Relaxed point defects in C2B9N9 (P-6m2)

Each is one defect in a periodic cell, named by the atoms that it adds and removes. Nearby atoms may have rearranged, and its site needn't be the most stable one. Unless it was free, the lattice is the bulk crystal's, which may come from another functional.

One interstitial B atom (B109C24N108, charge -1), loosely relaxed in r2SCAN+rVV10:
241
Lattice="7.487 4.3226 0 0 8.6452 0 0 0 32.6395" pbc="T T T"
C 1.4 2.129 0.073
B 2.124 1.633 1.367
B 2.304 1.444 3.045
N 4.816 2.884 3.449
N 7.32 7.203 3.448
B 3.577 7.941 3.446
N 3.585 9.36 3.42
B 4.81 10.077 3.447
N 1.057 0.709 3.527
N 2.328 2.91 3.484
B 1.087 3.609 3.479
B 3.564 3.609 3.482
B 6.059 3.602 3.484
N 6.057 5.045 3.525
N 1.075 5.052 3.506
N 3.57 5.055 3.499
B 2.324 5.778 3.474
B 4.818 5.771 3.493
B 7.319 5.751 3.495
N 2.321 7.212 3.45
N 4.825 7.208 3.482
B 1.066 7.937 3.498
B 6.077 7.925 3.457
N 6.071 9.366 3.479
B 7.315 10.09 3.49
N 7.305 11.526 3.516
B 1.122 0.7 6.626
B 2.368 2.857 6.628
B 4.863 2.859 6.642
B 1.12 5.02 6.645
B 3.615 5.02 6.646
B 6.111 5.021 6.647
B 2.368 7.183 6.64
B 4.863 7.183 6.641
B 7.36 7.181 6.644
B 3.614 9.345 6.624
B 6.111 9.344 6.643
B 7.359 11.506 6.646
N 2.369 1.418 6.656
N 1.121 3.579 6.659
N 3.617 3.58 6.659
N 6.112 3.58 6.667
N 2.368 5.741 6.665
N 4.864 5.741 6.668
N 7.36 5.741 6.662
N 1.121 7.902 6.659
N 3.617 7.902 6.652
N 6.113 7.902 6.663
N 4.865 10.064 6.653
N 7.36 10.064 6.667
B 0.009 1.411 9.827
N 0.007 2.852 9.844
N 2.503 2.852 9.843
B 1.257 3.572 9.827
B 3.752 3.572 9.827
N 1.255 5.013 9.843
N 3.751 5.014 9.843
N 6.247 5.013 9.843
B 0.009 5.734 9.828
B 2.504 5.733 9.827
B 5 5.733 9.828
N 0.007 7.175 9.842
N 2.503 7.174 9.843
N 4.998 7.175 9.843
B 1.257 7.895 9.827
B 3.752 7.895 9.827
B 6.248 7.895 9.828
N 1.255 9.336 9.843
N 3.751 9.336 9.843
N 6.247 9.336 9.844
B 2.504 10.056 9.826
B 5 10.056 9.828
N 4.998 11.497 9.843
B 6.247 12.217 9.827
B 1.199 0.733 13.055
N 2.448 1.453 13.065
B 2.446 2.894 13.055
B 4.942 2.895 13.055
N 1.2 3.614 13.064
N 3.695 3.614 13.065
N 6.191 3.614 13.064
B 1.198 5.056 13.055
B 3.694 5.056 13.055
B 6.19 5.056 13.055
N 2.448 5.775 13.065
N 4.944 5.776 13.064
N 7.439 5.776 13.064
B 2.447 7.217 13.055
B 4.942 7.217 13.055
B 7.438 7.217 13.055
N 1.2 7.937 13.064
N 3.696 7.937 13.065
N 6.191 7.937 13.064
B 3.694 9.378 13.055
B 6.19 9.378 13.055
N 4.943 10.098 13.065
N 7.439 10.098 13.064
B 7.438 11.54 13.054
B 0.039 1.428 16.31
N 0.038 2.869 16.313
N 2.534 2.869 16.313
B 1.287 3.589 16.31
B 3.783 3.589 16.31
N 1.285 5.03 16.313
N 3.781 5.031 16.314
N 6.277 5.03 16.314
B 0.039 5.751 16.31
B 2.535 5.75 16.31
B 5.031 5.75 16.31
N 0.038 7.192 16.314
N 2.534 7.192 16.314
N 5.029 7.192 16.314
B 1.287 7.912 16.31
B 3.783 7.912 16.31
B 6.278 7.912 16.31
N 1.285 9.353 16.314
N 3.781 9.353 16.314
N 6.277 9.353 16.314
B 2.535 10.073 16.31
B 5.031 10.073 16.31
N 5.029 11.514 16.314
B 6.278 12.234 16.31
B 1.201 0.743 19.572
N 2.451 1.462 19.569
B 2.449 2.904 19.572
B 4.945 2.904 19.572
N 1.203 3.624 19.569
N 3.698 3.624 19.569
N 6.194 3.624 19.569
B 1.201 5.065 19.572
B 3.697 5.065 19.572
B 6.193 5.065 19.572
N 2.45 5.785 19.569
N 4.946 5.785 19.569
N 7.442 5.785 19.569
B 2.449 7.227 19.572
B 4.945 7.226 19.572
B 7.44 7.227 19.572
N 1.203 7.946 19.569
N 3.698 7.946 19.569
N 6.194 7.946 19.569
B 3.697 9.388 19.572
B 6.193 9.388 19.572
N 4.946 10.108 19.569
N 7.442 10.108 19.569
B 7.44 11.549 19.572
B 0.042 1.426 22.831
N 0.04 2.867 22.824
N 2.536 2.867 22.824
B 1.29 3.586 22.831
B 3.785 3.587 22.832
N 1.288 5.028 22.823
N 3.784 5.028 22.823
N 6.28 5.028 22.823
B 0.042 5.748 22.831
B 2.537 5.748 22.831
B 5.033 5.748 22.831
N 0.04 7.19 22.823
N 2.536 7.189 22.824
N 5.031 7.189 22.823
B 1.29 7.909 22.831
B 3.785 7.91 22.831
B 6.281 7.909 22.831
N 1.288 9.351 22.824
N 3.784 9.351 22.824
N 6.28 9.351 22.823
B 2.537 10.071 22.832
B 5.033 10.071 22.832
N 5.032 11.512 22.824
B 6.281 12.232 22.831
B 1.222 0.756 26.073
N 2.471 1.476 26.06
B 2.469 2.917 26.073
B 4.965 2.917 26.072
N 1.223 3.637 26.06
N 3.718 3.637 26.06
N 6.214 3.637 26.059
B 1.221 5.078 26.072
B 3.717 5.079 26.072
B 6.213 5.079 26.073
N 2.47 5.799 26.059
N 4.966 5.799 26.06
N 7.462 5.799 26.06
B 2.469 7.24 26.072
B 4.965 7.24 26.072
B 7.46 7.24 26.073
N 1.223 7.96 26.059
N 3.718 7.96 26.059
N 6.214 7.96 26.06
B 3.717 9.401 26.072
B 6.213 9.401 26.072
N 4.966 10.121 26.06
N 7.462 10.121 26.059
B 7.46 11.563 26.072
B 0.1 1.458 29.283
N 0.099 2.9 29.275
N 2.595 2.899 29.27
B 1.349 3.62 29.284
B 3.845 3.619 29.273
N 1.347 5.06 29.257
N 3.843 5.06 29.256
N 6.339 5.061 29.253
B 0.101 5.781 29.27
B 2.596 5.781 29.27
B 5.092 5.78 29.268
N 0.1 7.222 29.256
N 2.595 7.221 29.253
N 5.09 7.222 29.261
B 1.349 7.942 29.275
B 3.844 7.942 29.274
B 6.339 7.942 29.281
N 1.348 9.384 29.271
N 3.843 9.384 29.267
N 6.339 9.383 29.261
B 2.596 10.104 29.284
B 5.093 10.104 29.273
N 5.092 11.545 29.25
B 6.34 12.265 29.268
C 3.943 3.552 32.439
C 5.185 4.27 32.433
C 0.192 5.727 32.437
C 2.676 5.712 32.434
C 5.171 5.712 32.434
C 1.449 6.44 32.437
C 3.932 6.424 32.425
C 1.446 7.877 32.434
C 3.93 7.856 32.423
C 0.183 8.609 32.44
C 2.701 8.556 32.42
C 5.198 8.592 32.448
C 5.202 10.055 32.422
C 3.98 10.771 32.424
C 6.444 10.769 32.423
C 6.429 12.211 32.425
C 0.143 1.385 32.475
C 1.427 3.596 32.502
C 0.199 4.293 32.468
C 2.676 4.272 32.459
C 6.416 6.425 32.457
C 6.412 7.89 32.476
C 2.743 10.014 32.567

One interstitial C atom (B108C25N108, charge +2), loosely relaxed in r2SCAN+rVV10:
241
Lattice="7.487 4.3226 0 0 8.6452 0 0 0 32.6395" pbc="T T T"
N 2.353 2.737 3.187
B 1.106 3.457 3.178
B 3.603 3.457 3.182
N 1.105 4.898 3.182
N 3.601 4.898 3.194
N 6.097 4.899 3.209
B 2.354 5.618 3.184
B 4.851 5.618 3.199
B 7.344 5.619 3.196
N 2.353 7.059 3.201
N 4.849 7.06 3.204
N 7.344 7.06 3.194
B 1.106 7.779 3.197
B 3.602 7.78 3.192
B 6.098 7.78 3.186
N 1.104 9.221 3.209
N 3.601 9.221 3.193
N 6.097 9.221 3.184
B 2.354 9.941 3.188
B 4.851 9.941 3.182
B 7.346 9.941 3.181
N 4.849 11.382 3.191
N 7.345 11.382 3.2
B 6.098 12.102 3.2
N 2.247 5.291 6.35
B 2.271 2.409 6.443
N 3.506 3.125 6.379
B 1.005 4.577 6.402
B 3.487 4.57 6.351
N 4.725 5.298 6.413
B 2.257 6.727 6.411
N 3.506 7.449 6.406
B 3.518 8.885 6.395
B 6.004 8.887 6.444
N 4.761 9.598 6.372
N 7.248 9.61 6.425
B 4.755 11.039 6.37
N 5.992 11.756 6.438
N 1.019 3.13 6.482
B 4.745 6.728 6.456
N 1.01 7.451 6.534
N 2.269 9.609 6.464
B 7.234 11.052 6.463
N 6.009 7.438 6.572
B 1.075 8.864 6.647
B 7.27 6.781 6.664
B 5.858 4.506 6.828
N 7.333 5.318 7.015
C 6.574 4.868 8.178
N 6.514 5.599 9.445
B 6.548 3.965 9.505
N 1.516 1.194 9.843
B 0.319 1.958 9.794
N 5.262 3.34 9.795
B 4.029 4.063 9.837
N 4.02 5.517 9.813
B 5.213 6.28 9.757
B 2.774 1.915 9.911
N 0.28 3.365 9.917
N 2.776 3.354 9.899
B 2.77 6.235 9.931
N 0.298 7.658 9.907
N 2.773 7.676 9.949
N 5.26 7.687 9.916
B 1.53 8.388 9.915
B 6.513 8.408 9.927
N 4.012 9.841 9.944
N 6.514 9.836 9.926
B 5.262 10.557 9.909
B 1.54 4.079 9.952
N 1.53 5.511 9.974
B 0.284 6.222 9.962
B 4.009 8.408 9.959
B 1.415 0.888 13.125
N 0.167 1.609 13.091
N 2.663 1.609 13.122
B 0.166 3.051 13.125
B 2.663 3.05 13.136
B 5.158 3.05 13.139
N 1.416 3.77 13.122
N 3.911 3.77 13.125
N 6.407 3.77 13.125
B 1.414 5.212 13.142
B 3.91 5.211 13.131
B 6.406 5.209 13.118
N 0.168 5.932 13.133
N 2.664 5.932 13.127
N 5.16 5.932 13.101
B 0.166 7.373 13.137
B 2.663 7.373 13.138
B 5.158 7.373 13.13
N 1.416 8.093 13.12
N 3.912 8.094 13.126
N 6.407 8.093 13.12
B 3.911 9.535 13.142
B 6.406 9.535 13.144
N 5.16 10.254 13.136
B 0.118 1.505 16.394
N 0.116 2.946 16.389
N 2.612 2.946 16.391
B 1.366 3.666 16.396
B 3.862 3.666 16.396
N 1.364 5.107 16.392
N 3.86 5.108 16.391
N 6.356 5.108 16.389
B 0.118 5.828 16.396
B 2.614 5.827 16.396
B 5.109 5.827 16.395
N 0.117 7.269 16.391
N 2.612 7.269 16.392
N 5.108 7.269 16.39
B 1.366 7.989 16.396
B 3.861 7.989 16.396
B 6.357 7.989 16.395
N 1.364 9.43 16.389
N 3.86 9.43 16.392
N 6.356 9.43 16.392
B 2.614 10.15 16.396
B 5.109 10.15 16.397
N 5.108 11.591 16.392
B 6.357 12.311 16.395
B 1.207 0.712 19.635
N 2.457 1.433 19.635
B 2.455 2.874 19.635
B 4.951 2.874 19.635
N 1.209 3.594 19.635
N 3.704 3.594 19.635
N 6.2 3.594 19.635
B 1.207 5.035 19.635
B 3.703 5.035 19.635
B 6.198 5.035 19.635
N 2.456 5.755 19.635
N 4.952 5.755 19.635
N 7.448 5.755 19.635
B 2.455 7.196 19.635
B 4.951 7.196 19.635
B 7.446 7.196 19.635
N 1.209 7.917 19.635
N 3.704 7.916 19.635
N 6.2 7.916 19.635
B 3.703 9.357 19.635
B 6.198 9.358 19.635
N 4.952 10.078 19.635
N 7.448 10.078 19.635
B 7.446 11.519 19.635
N 1.288 0.762 22.856
B 0.042 1.483 22.854
B 2.537 1.483 22.854
N 0.04 2.924 22.856
N 2.536 2.924 22.856
N 5.032 2.924 22.856
B 1.29 3.644 22.854
B 3.785 3.644 22.854
B 6.281 3.644 22.854
N 1.288 5.085 22.855
N 3.784 5.085 22.856
N 6.28 5.085 22.856
B 0.042 5.806 22.854
B 2.537 5.805 22.854
B 5.033 5.805 22.854
N 0.04 7.246 22.856
N 2.536 7.246 22.856
N 5.031 7.246 22.856
B 1.29 7.967 22.854
B 3.785 7.967 22.854
B 6.281 7.967 22.854
N 3.784 9.408 22.856
N 6.28 9.408 22.856
B 5.033 10.128 22.854
B 2.422 2.821 26.084
N 1.175 3.541 26.085
N 3.671 3.542 26.085
B 1.173 4.982 26.085
B 3.669 4.983 26.085
B 6.165 4.983 26.085
N 2.423 5.703 26.085
N 4.919 5.703 26.085
N 7.414 5.703 26.086
B 2.422 7.144 26.085
B 4.917 7.144 26.085
B 7.413 7.144 26.085
N 1.175 7.864 26.085
N 3.671 7.864 26.085
N 6.166 7.864 26.086
B 1.174 9.305 26.085
B 3.669 9.305 26.084
B 6.165 9.305 26.085
N 2.423 10.025 26.085
N 4.919 10.025 26.085
N 7.414 10.025 26.085
B 4.917 11.467 26.085
B 7.413 11.467 26.085
N 6.167 12.187 26.085
B 0.011 1.424 29.309
N 0.009 2.865 29.313
N 2.505 2.865 29.313
B 1.259 3.585 29.309
B 3.754 3.585 29.309
N 1.257 5.026 29.313
N 3.753 5.027 29.314
N 6.248 5.027 29.314
B 0.011 5.747 29.309
B 2.506 5.747 29.309
B 5.002 5.747 29.309
N 0.01 7.188 29.314
N 2.505 7.188 29.314
N 5 7.188 29.314
B 1.259 7.908 29.309
B 3.754 7.908 29.309
B 6.25 7.908 29.309
N 1.257 9.349 29.314
N 3.753 9.349 29.313
N 6.248 9.349 29.313
B 2.507 10.069 29.308
B 5.002 10.07 29.309
N 5.001 11.511 29.313
B 6.25 12.231 29.309
C 1.172 2.102 32.562
C 1.164 3.543 32.562
C 3.66 3.544 32.562
C 2.42 4.263 32.562
C 4.916 4.264 32.563
C 2.413 5.705 32.563
C 4.908 5.706 32.563
C 7.403 5.705 32.563
C 1.174 6.425 32.563
C 3.668 6.425 32.563
C 6.164 6.425 32.563
C 1.166 7.867 32.563
C 3.662 7.867 32.563
C 6.155 7.867 32.563
C 2.422 8.587 32.563
C 4.917 8.588 32.562
C 7.412 8.586 32.562
C 2.412 10.028 32.562
C 4.91 10.03 32.562
C 7.405 10.028 32.562
C 3.669 10.748 32.562
C 6.166 10.748 32.562
C 6.156 12.19 32.563
C 7.413 12.908 32.563

One interstitial C atom (B108C25N108, charge -2), loosely relaxed in r2SCAN+rVV10:
241
Lattice="7.487 4.3226 0 0 8.6452 0 0 0 32.6395" pbc="T T T"
C 1.458 2.025 0.115
C 2.805 9.891 0.073
C 2.163 1.616 1.325
B 2.24 1.581 2.925
N 3.514 9.493 3.338
N 0.984 0.846 3.42
N 2.25 3.037 3.419
N 4.742 3.016 3.376
B 1.02 3.738 3.407
B 3.483 3.736 3.401
B 5.986 3.732 3.399
N 1.004 5.187 3.445
N 3.499 5.186 3.434
N 5.988 5.174 3.44
B 2.253 5.91 3.402
B 4.747 5.899 3.414
B 7.25 5.886 3.405
N 2.251 7.345 3.375
N 4.753 7.338 3.41
N 7.247 7.338 3.378
B 0.997 8.075 3.399
B 3.505 8.075 3.361
B 6.004 8.056 3.381
N 5.999 9.498 3.41
B 4.737 10.21 3.361
B 7.243 10.222 3.415
N 7.235 11.659 3.431
B 1.102 0.809 6.563
N 2.35 1.528 6.591
B 2.348 2.967 6.561
B 4.844 2.969 6.578
N 1.102 3.689 6.604
N 3.598 3.689 6.599
N 6.094 3.689 6.61
B 1.1 5.129 6.587
B 3.596 5.129 6.585
B 6.093 5.131 6.587
N 2.349 5.85 6.611
N 4.845 5.851 6.612
N 7.341 5.851 6.604
B 2.348 7.292 6.579
B 4.843 7.292 6.582
B 7.341 7.291 6.582
N 1.102 8.011 6.601
N 3.597 8.012 6.594
N 6.093 8.012 6.606
B 3.594 9.454 6.559
B 6.091 9.453 6.582
N 4.845 10.173 6.594
N 7.341 10.173 6.614
B 7.341 11.615 6.586
B 0.036 1.438 9.809
N 0.034 2.879 9.825
N 2.53 2.879 9.823
B 1.283 3.599 9.809
B 3.779 3.599 9.809
N 1.282 5.041 9.825
N 3.777 5.041 9.825
N 6.273 5.041 9.825
B 0.035 5.761 9.81
B 2.531 5.761 9.809
B 5.027 5.761 9.81
N 0.034 7.202 9.825
N 2.53 7.202 9.824
N 5.025 7.202 9.825
B 1.283 7.922 9.809
B 3.779 7.922 9.809
B 6.275 7.922 9.81
N 1.282 9.364 9.823
N 3.777 9.363 9.822
N 6.273 9.363 9.825
B 2.531 10.083 9.807
B 5.027 10.083 9.809
N 5.025 11.525 9.824
B 6.274 12.245 9.81
B 1.253 0.755 13.077
N 0.006 1.475 13.083
N 2.502 1.475 13.083
B 0.005 2.916 13.078
B 2.501 2.916 13.077
B 4.997 2.916 13.077
N 1.254 3.636 13.083
N 3.75 3.636 13.083
N 6.246 3.636 13.083
B 1.253 5.078 13.077
B 3.749 5.078 13.077
B 6.244 5.078 13.077
N 0.006 5.798 13.083
N 2.502 5.798 13.083
N 4.998 5.798 13.083
B 0.005 7.239 13.077
B 2.501 7.239 13.077
B 4.997 7.239 13.078
N 1.254 7.959 13.083
N 3.75 7.959 13.083
N 6.246 7.959 13.083
B 3.749 9.4 13.077
B 6.244 9.4 13.077
N 4.998 10.12 13.083
N 2.328 2.776 16.339
B 1.08 3.496 16.339
B 3.576 3.496 16.339
N 1.08 4.938 16.34
N 3.575 4.938 16.34
N 6.071 4.938 16.34
B 2.328 5.657 16.339
B 4.823 5.657 16.339
B 7.319 5.657 16.339
N 2.328 7.099 16.34
N 4.823 7.099 16.34
N 7.319 7.099 16.34
B 1.08 7.819 16.339
B 3.576 7.819 16.339
B 6.071 7.819 16.339
N 1.08 9.26 16.34
N 3.575 9.26 16.34
N 6.071 9.26 16.34
B 2.328 9.98 16.339
B 4.824 9.98 16.339
B 7.319 9.98 16.339
N 4.823 11.422 16.34
N 7.319 11.422 16.34
B 6.071 12.142 16.339
B 1.418 0.826 19.582
N 0.17 1.546 19.581
N 2.665 1.546 19.581
B 0.17 2.988 19.582
B 2.665 2.987 19.582
B 5.161 2.987 19.582
N 1.418 3.707 19.581
N 3.913 3.707 19.581
N 6.409 3.707 19.581
B 1.418 5.149 19.582
B 3.913 5.149 19.582
B 6.409 5.149 19.582
N 0.17 5.869 19.581
N 2.665 5.869 19.581
N 5.161 5.868 19.581
B 0.17 7.31 19.581
B 2.665 7.31 19.582
B 5.161 7.31 19.582
N 1.418 8.03 19.581
N 3.913 8.03 19.581
N 6.409 8.03 19.581
B 3.913 9.471 19.582
B 6.409 9.472 19.582
N 5.161 10.191 19.581
B 0.004 1.416 22.836
N 0.003 2.857 22.831
N 2.499 2.857 22.831
B 1.252 3.577 22.836
B 3.748 3.577 22.836
N 1.251 5.018 22.83
N 3.747 5.018 22.83
N 6.242 5.018 22.83
B 0.004 5.738 22.835
B 2.5 5.738 22.835
B 4.996 5.738 22.835
N 0.003 7.179 22.83
N 2.499 7.18 22.831
N 4.995 7.18 22.83
B 1.252 7.899 22.836
B 3.748 7.899 22.836
B 6.244 7.899 22.836
N 1.251 9.341 22.831
N 3.747 9.341 22.831
N 6.242 9.341 22.83
B 2.5 10.061 22.836
B 4.996 10.061 22.836
N 4.995 11.502 22.83
B 6.244 12.222 22.835
B 1.192 0.709 26.094
N 2.441 1.429 26.08
B 2.44 2.87 26.094
B 4.935 2.87 26.094
N 1.193 3.59 26.079
N 3.689 3.59 26.079
N 6.184 3.59 26.078
B 1.192 5.031 26.094
B 3.687 5.032 26.094
B 6.183 5.031 26.094
N 2.441 5.752 26.078
N 4.937 5.752 26.078
N 7.432 5.752 26.079
B 2.44 7.193 26.094
B 4.935 7.193 26.093
B 7.431 7.193 26.094
N 1.193 7.913 26.078
N 3.689 7.913 26.078
N 6.184 7.913 26.078
B 3.687 9.354 26.093
B 6.183 9.354 26.093
N 4.937 10.074 26.078
N 7.432 10.074 26.078
B 7.431 11.516 26.093
B 0.103 1.351 29.325
N 0.102 2.792 29.304
N 2.598 2.791 29.303
B 1.351 3.513 29.325
B 3.848 3.512 29.317
N 1.35 4.953 29.288
N 3.846 4.953 29.286
N 6.341 4.953 29.285
B 0.104 5.674 29.31
B 2.599 5.673 29.309
B 5.095 5.673 29.31
N 0.103 7.115 29.285
N 2.598 7.114 29.284
N 5.094 7.115 29.291
B 1.352 7.834 29.317
B 3.846 7.834 29.316
B 6.342 7.835 29.319
N 1.351 9.277 29.302
N 3.846 9.276 29.298
N 6.341 9.276 29.29
B 2.599 9.996 29.323
B 5.095 9.997 29.315
N 5.095 11.438 29.28
B 6.343 12.158 29.307
C 0.214 1.264 32.503
C 4.003 3.44 32.463
C 1.497 3.48 32.495
C 0.266 4.179 32.49
C 2.749 4.17 32.472
C 5.242 4.15 32.47
C 0.249 5.607 32.472
C 2.743 5.599 32.468
C 5.24 5.596 32.472
C 1.507 6.324 32.47
C 4.004 6.312 32.467
C 6.481 6.306 32.493
C 3.988 7.737 32.469
C 1.503 7.754 32.467
C 6.478 7.773 32.506
C 2.758 8.44 32.475
C 0.248 8.48 32.477
C 5.259 8.472 32.492
C 5.263 9.938 32.472
C 6.501 10.648 32.47
C 4.039 10.655 32.476
C 6.494 12.094 32.471

One interstitial C atom (B108C25N108, charge +1, atomic moments summing to 0.7 μB), loosely relaxed in r2SCAN+rVV10:
241
Lattice="7.487 4.3226 0 0 8.6452 0 0 0 32.6395" pbc="T T T"
N 2.353 2.731 3.188
B 1.108 3.452 3.174
B 3.604 3.451 3.175
N 1.107 4.893 3.182
N 3.602 4.892 3.191
N 6.098 4.893 3.21
B 2.356 5.612 3.176
B 4.852 5.612 3.192
B 7.346 5.613 3.193
N 2.354 7.054 3.198
N 4.851 7.055 3.203
N 7.346 7.054 3.197
B 1.107 7.774 3.191
B 3.603 7.773 3.185
B 6.1 7.775 3.181
N 1.106 9.216 3.212
N 3.602 9.215 3.193
N 6.097 9.216 3.185
B 2.356 9.935 3.184
B 4.852 9.936 3.175
B 7.347 9.935 3.175
N 4.85 11.377 3.19
N 7.346 11.376 3.2
B 6.1 12.097 3.193
B 2.258 2.413 6.449
N 3.494 3.127 6.388
B 0.997 4.582 6.404
B 3.48 4.572 6.351
N 2.241 5.294 6.359
N 4.719 5.299 6.401
B 2.249 6.731 6.413
B 4.737 6.728 6.445
N 3.499 7.451 6.409
B 3.507 8.886 6.401
B 5.992 8.892 6.441
N 4.748 9.602 6.381
N 7.239 9.612 6.428
B 4.744 11.042 6.37
N 5.983 11.753 6.426
N 1.006 3.135 6.484
N 1.001 7.453 6.536
N 2.26 9.613 6.475
B 7.226 11.054 6.457
N 5.999 7.444 6.561
B 1.063 8.868 6.64
B 7.256 6.784 6.651
B 5.859 4.508 6.803
N 7.315 5.32 6.986
C 6.576 4.867 8.177
B 6.552 3.958 9.514
N 6.526 5.592 9.46
N 1.527 1.188 9.846
B 0.33 1.951 9.795
N 5.268 3.329 9.801
B 4.038 4.055 9.834
N 4.03 5.509 9.805
B 5.225 6.273 9.754
B 2.786 1.907 9.906
N 2.784 3.346 9.895
N 0.292 3.358 9.914
B 1.55 4.075 9.946
B 2.78 6.229 9.924
N 0.303 7.652 9.913
N 2.779 7.67 9.944
N 5.27 7.68 9.906
B 1.535 8.381 9.916
B 6.525 8.4 9.919
N 4.022 9.83 9.936
N 6.524 9.827 9.92
B 5.271 10.547 9.905
N 1.54 5.506 9.967
B 0.293 6.217 9.96
B 4.018 8.397 9.95
B 1.414 0.9 13.137
N 0.166 1.62 13.1
N 2.662 1.62 13.131
B 0.165 3.062 13.134
B 2.662 3.062 13.146
B 5.157 3.062 13.148
N 1.414 3.782 13.129
N 3.91 3.782 13.132
N 6.406 3.781 13.134
B 3.908 5.222 13.14
B 6.404 5.22 13.128
N 0.167 5.944 13.141
N 2.663 5.944 13.135
N 5.158 5.943 13.108
B 0.165 7.385 13.148
B 5.157 7.385 13.139
N 1.415 8.105 13.132
N 3.911 8.105 13.135
N 6.406 8.105 13.128
N 5.158 10.266 13.142
B 1.413 5.224 13.151
B 2.661 7.385 13.15
B 3.91 9.546 13.152
B 6.405 9.547 13.153
B 0.119 1.502 16.39
N 0.118 2.943 16.379
N 2.614 2.943 16.381
B 1.367 3.663 16.392
B 3.863 3.663 16.392
N 1.366 5.105 16.382
N 3.862 5.104 16.38
N 6.357 5.105 16.378
B 0.119 5.824 16.393
B 2.615 5.825 16.393
B 5.11 5.825 16.391
N 0.118 7.265 16.382
N 2.614 7.266 16.382
N 5.11 7.266 16.38
B 1.367 7.986 16.392
B 3.863 7.985 16.393
B 6.359 7.986 16.391
N 1.366 9.427 16.379
N 3.862 9.427 16.382
N 6.357 9.427 16.382
B 2.615 10.147 16.392
B 5.11 10.147 16.393
N 5.109 11.589 16.382
B 6.359 12.308 16.392
B 1.216 0.731 19.629
N 2.465 1.451 19.623
B 2.464 2.892 19.629
B 4.96 2.892 19.629
N 1.218 3.612 19.623
N 3.713 3.612 19.623
N 6.209 3.612 19.623
B 1.216 5.053 19.629
B 3.712 5.053 19.629
B 6.208 5.053 19.629
N 2.466 5.773 19.623
N 4.961 5.773 19.623
N 7.457 5.773 19.623
B 2.464 7.215 19.629
B 4.96 7.215 19.629
B 7.455 7.215 19.629
N 1.218 7.935 19.624
N 3.713 7.935 19.624
N 6.209 7.935 19.623
B 3.712 9.376 19.629
B 6.208 9.376 19.629
N 4.961 10.096 19.624
N 7.457 10.096 19.624
B 7.455 11.537 19.629
N 1.285 0.747 22.856
B 0.038 1.467 22.856
B 2.534 1.467 22.856
N 0.037 2.908 22.856
N 2.532 2.908 22.856
N 5.028 2.908 22.855
B 1.286 3.628 22.856
B 3.781 3.628 22.856
B 6.277 3.628 22.856
N 1.285 5.07 22.855
N 3.78 5.069 22.856
N 6.275 5.069 22.856
B 0.038 5.789 22.856
B 2.534 5.79 22.856
B 5.029 5.79 22.856
N 0.037 7.23 22.856
N 2.532 7.231 22.856
N 5.028 7.231 22.856
B 1.286 7.951 22.856
B 3.781 7.951 22.856
B 6.277 7.951 22.856
N 3.78 9.392 22.856
N 6.276 9.392 22.856
B 5.029 10.112 22.856
B 2.424 2.836 26.085
N 1.178 3.557 26.086
N 3.674 3.557 26.086
B 1.177 4.998 26.085
B 3.672 4.998 26.085
B 6.168 4.998 26.085
N 2.426 5.718 26.086
N 4.921 5.718 26.086
N 7.417 5.718 26.087
B 2.424 7.159 26.085
B 4.92 7.159 26.085
B 7.416 7.159 26.085
N 1.178 7.879 26.086
N 3.674 7.879 26.086
N 6.169 7.879 26.086
B 1.176 9.32 26.085
B 3.672 9.32 26.085
B 6.168 9.32 26.085
N 2.426 10.041 26.086
N 4.921 10.04 26.086
N 7.417 10.041 26.086
B 4.92 11.482 26.085
B 7.416 11.482 26.085
N 6.169 12.202 26.086
B 0.005 1.412 29.316
N 0.003 2.853 29.321
N 2.499 2.853 29.32
B 1.252 3.573 29.315
B 3.748 3.573 29.315
N 1.251 5.015 29.32
N 3.747 5.014 29.32
N 6.242 5.014 29.321
B 0.004 5.734 29.315
B 2.5 5.735 29.315
B 4.996 5.735 29.316
N 0.003 7.176 29.321
N 2.499 7.176 29.321
N 4.994 7.176 29.321
B 1.252 7.896 29.316
B 3.748 7.896 29.315
B 6.244 7.896 29.315
N 1.251 9.337 29.321
N 3.747 9.337 29.32
N 6.242 9.337 29.32
B 2.5 10.057 29.315
B 4.996 10.057 29.315
N 4.994 11.499 29.32
B 6.244 12.219 29.316
C 1.17 2.099 32.569
C 1.16 3.541 32.569
C 3.659 3.541 32.568
C 2.417 4.257 32.568
C 4.913 4.261 32.569
C 2.409 5.7 32.569
C 4.904 5.704 32.569
C 7.402 5.702 32.57
C 1.171 6.422 32.569
C 3.663 6.422 32.569
C 6.161 6.419 32.569
C 1.162 7.865 32.57
C 3.661 7.864 32.569
C 6.152 7.862 32.569
C 2.419 8.581 32.569
C 4.915 8.585 32.568
C 7.406 8.582 32.568
C 2.409 10.023 32.569
C 4.905 10.028 32.568
C 7.404 10.025 32.569
C 3.663 10.744 32.568
C 6.163 10.742 32.569
C 6.152 12.185 32.569
C 7.407 12.904 32.57
